Relaxed surfaces of Hf4O5 (I4/m)

Miller indices refer to the conventional cell with roughly a = 7.0 Å, c = 4.4 Å. A slab's termination, or an adsorbate's site, needn't be the most stable one. Unless it was free, the lattice is the bulk crystal's, which may come from another functional.

A (001) slab (20 Hf and 25 O atoms), relaxed in r2SCAN:
45
Lattice="7.0495 0 0 0 7.0495 0 0 0 23.8195" pbc="T T F"
O 4.306 1.164 7.282
O 1.164 2.743 7.282
O 5.886 4.306 7.282
O 2.743 5.886 7.282
O 0 0 7.549
Hf 2.155 0.904 7.651
Hf 6.145 2.155 7.651
Hf 0.904 4.894 7.651
Hf 4.894 6.145 7.651
Hf 4.182 1.526 9.625
Hf 1.526 2.867 9.625
Hf 5.524 4.182 9.625
Hf 2.867 5.524 9.625
O 2.053 0.61 9.788
O 6.439 2.053 9.788
O 0.61 4.997 9.788
O 4.997 6.439 9.788
O 3.525 3.525 10.178
O 0 0 11.91
Hf 1.992 0.789 11.91
O 4.17 1.238 11.91
Hf 6.26 1.992 11.91
O 1.238 2.879 11.91
O 5.812 4.17 11.91
Hf 0.789 5.058 11.91
O 2.879 5.812 11.91
Hf 5.058 6.26 11.91
O 3.525 3.525 13.642
O 2.053 0.61 14.031
O 6.439 2.053 14.031
O 0.61 4.997 14.031
O 4.997 6.439 14.031
Hf 4.182 1.526 14.195
Hf 1.526 2.867 14.195
Hf 5.524 4.182 14.195
Hf 2.867 5.524 14.195
Hf 2.155 0.904 16.168
Hf 6.145 2.155 16.168
Hf 0.904 4.894 16.168
Hf 4.894 6.145 16.168
O 0 0 16.271
O 4.306 1.164 16.537
O 1.164 2.743 16.537
O 5.886 4.306 16.537
O 2.743 5.886 16.537

A (130) slab (20 Hf and 25 O atoms), relaxed in r2SCAN:
45
Lattice="4.4098 0 0 2.2049 11.1462 0 0 0 24.1303" pbc="T T F"
O 4.41 2.375 6.171
O 2.205 0.099 6.695
Hf 4.41 0.427 6.866
Hf 4.41 3.951 7.424
O 2.205 4.213 7.588
O 4.41 7.312 7.589
Hf 4.41 9.231 7.625
O 2.205 9.545 7.592
Hf 2.205 2.072 7.689
O 2.205 6.71 9.363
O 4.41 4.576 9.491
Hf 4.41 1.823 9.609
Hf 4.41 6.778 9.637
O 4.41 9.261 9.631
Hf 2.205 8.974 9.781
O 2.205 2.32 9.938
Hf 2.205 4.615 9.899
O 2.205 11.036 10.219
O 4.41 2.196 11.764
Hf 4.41 8.867 11.813
Hf 2.205 6.669 11.883
O 2.205 8.998 12.042
O 2.205 4.458 12.065
O 4.41 11.066 12.088
Hf 2.205 2.248 12.247
Hf 4.41 0.05 12.317
O 4.41 6.721 12.367
O 4.41 9.027 13.911
Hf 2.205 4.302 14.231
O 2.205 6.597 14.193
Hf 4.41 11.089 14.349
Hf 4.41 2.139 14.493
Hf 4.41 7.093 14.522
O 2.205 10.802 14.499
O 4.41 4.341 14.64
O 2.205 2.207 14.767
Hf 2.205 6.845 16.441
O 4.41 1.605 16.541
O 2.205 4.704 16.542
O 4.41 10.518 16.538
Hf 2.205 10.832 16.505
Hf 4.41 4.966 16.706
Hf 4.41 8.49 17.264
O 2.205 8.818 17.435
O 4.41 6.542 17.959

A (321) slab (48 Hf and 60 O atoms), relaxed in r2SCAN with the first 42 atoms held:
108
Lattice="10.9012 0 0 0.991 11.2471 0 0 0 25.7242" pbc="T T F"
Hf 2.867 2.432 10.883
Hf 8.318 2.432 10.883
O 1.883 7.23 11.075
O 7.333 7.23 11.075
Hf 5.358 0.782 11.267
Hf 10.809 0.782 11.267
O 4.604 5.652 11.543
O 10.055 5.652 11.543
Hf 3.762 10.524 11.728
Hf 9.213 10.524 11.728
O 1.751 4.13 11.774
O 7.202 4.13 11.774
O 4.691 2.698 12.163
O 10.141 2.698 12.163
Hf 3.67 7.552 12.209
Hf 9.121 7.552 12.209
O 1.837 1.177 12.394
O 7.288 1.177 12.394
Hf 1.083 6.047 12.67
Hf 6.534 6.047 12.67
O 5.55 10.845 12.862
O 11 10.845 12.862
Hf 3.574 4.397 13.054
Hf 9.025 4.397 13.054
O 2.82 9.267 13.331
O 8.271 9.267 13.331
Hf 0.987 2.892 13.515
Hf 6.438 2.892 13.515
O 5.418 7.745 13.561
O 10.868 7.745 13.561
O 2.907 6.314 13.951
O 8.357 6.314 13.951
Hf 1.887 11.167 13.996
Hf 7.337 11.167 13.996
O 5.504 4.792 14.181
O 10.955 4.792 14.181
Hf 4.75 9.662 14.457
Hf 10.201 9.662 14.457
O 2.775 3.213 14.649
O 8.225 3.213 14.649
Hf 1.791 8.012 14.842
Hf 7.241 8.012 14.842
O 7.253 1.842 7.305
O 2.313 1.957 7.332
O 1.06 11.222 7.683
Hf 9.868 4.973 7.811
Hf 4.424 5.105 7.821
Hf 7.273 3.649 8.042
Hf 1.894 3.73 8.028
O 3.77 9.932 8.235
O 9.104 9.856 8.192
Hf 1.781 0.503 8.459
Hf 7.159 0.476 8.646
O 9.358 6.793 8.65
O 3.862 6.851 8.632
O 1.003 8.289 8.586
O 6.434 8.296 8.553
Hf 10.988 10.074 8.865
O 0.836 5.292 9.077
O 6.305 5.281 9.073
Hf 5.594 10.115 9.149
O 3.676 3.824 9.31
O 9.109 3.759 9.303
Hf 8.261 8.363 9.464
Hf 2.877 8.452 9.543
Hf 5.53 7.005 9.941
O 9.01 0.405 10.045
Hf 11.017 6.982 9.954
O 3.408 0.523 10.07
O 1.889 10.438 10.235
Hf 10.982 3.72 10.342
Hf 5.509 3.773 10.373
O 7.488 10.22 10.434
O 10.15 8.912 10.639
O 4.852 8.874 10.776
O 10.707 1.569 14.948
O 5.409 1.532 15.085
O 8.071 0.224 15.29
Hf 4.576 6.724 15.382
Hf 10.05 6.671 15.351
O 2.769 0.005 15.489
O 1.249 9.921 15.654
O 6.548 10.038 15.679
Hf 10.029 3.438 15.783
Hf 4.542 3.462 15.77
Hf 1.781 1.992 16.181
Hf 7.298 2.081 16.26
O 0.982 6.619 16.414
O 6.449 6.685 16.421
Hf 9.965 0.329 16.575
O 3.822 5.152 16.647
O 9.254 5.163 16.652
Hf 4.571 0.37 16.859
O 3.654 2.155 17.139
O 0.796 3.593 17.092
O 6.2 3.651 17.074
Hf 8.4 9.968 17.079
O 9.125 2.147 17.171
Hf 2.877 9.941 17.266
O 0.888 0.512 17.489
O 6.455 0.587 17.532
Hf 2.764 6.714 17.696
Hf 8.286 6.795 17.682
Hf 11.135 5.339 17.903
Hf 5.691 5.47 17.913
O 4.589 10.468 18.041
O 2.345 8.486 18.392
O 8.306 8.601 18.419

A (110) slab (24 Hf and 30 O atoms), relaxed in r2SCAN:
54
Lattice="5.4506 0 0 1.8829 8.0657 0 0 0 29.9542" pbc="T T F"
O 1.308 4.057 6.85
O 2.215 7.498 7.044
Hf 6.54 5.932 7.441
O 4.694 6.275 8.097
Hf 1.626 3.113 8.497
O 2.83 1.364 8.564
Hf 3.342 7.814 8.57
Hf 4.334 4.744 9.54
O 0.445 1.429 9.575
Hf 3.88 1.589 10.28
Hf 1.773 5.858 10.436
O 2.59 3.594 10.52
O 6.066 7.608 10.716
Hf 0.851 2.76 11.358
O 5.42 4.886 11.488
O 2.128 1.033 11.564
Hf 4.342 6.892 11.586
O 4.602 2.043 12.393
O 2.58 6.189 12.592
Hf 6.288 5.347 13.383
Hf 2.908 1.375 13.505
O 1.623 3.271 13.514
O 5.295 7.315 13.687
O 4.543 4.596 14.318
O 1.029 0.546 14.439
Hf 5.261 2.436 14.57
Hf 3.436 6.491 14.611
O 1.535 5.615 15.445
Hf 2.818 3.746 15.531
Hf 6.425 7.839 15.587
O 3.27 1.593 15.704
O 0.961 2.966 16.529
Hf 5.163 4.822 16.521
O 4.572 6.974 16.513
Hf 1.472 0.778 16.607
O 3.48 4.18 17.669
O 7.021 8.054 17.669
O 2.625 1.368 18.401
Hf 1.795 3.29 18.549
O 6.033 5.245 18.564
Hf 5.202 7.397 18.591
O 5.393 2.588 19.317
Hf 0.772 0.511 19.596
Hf 4.428 4.42 19.745
O 3.542 6.403 19.741
Hf 3.553 1.79 20.454
O 2.463 3.93 20.55
O 6.118 7.583 20.509
Hf 1.88 5.939 21.033
O 5.603 4.862 21.365
Hf 0.992 2.665 21.593
Hf 4.26 7.611 21.817
O 2.396 1.452 22.438
O 2.93 6.318 22.574
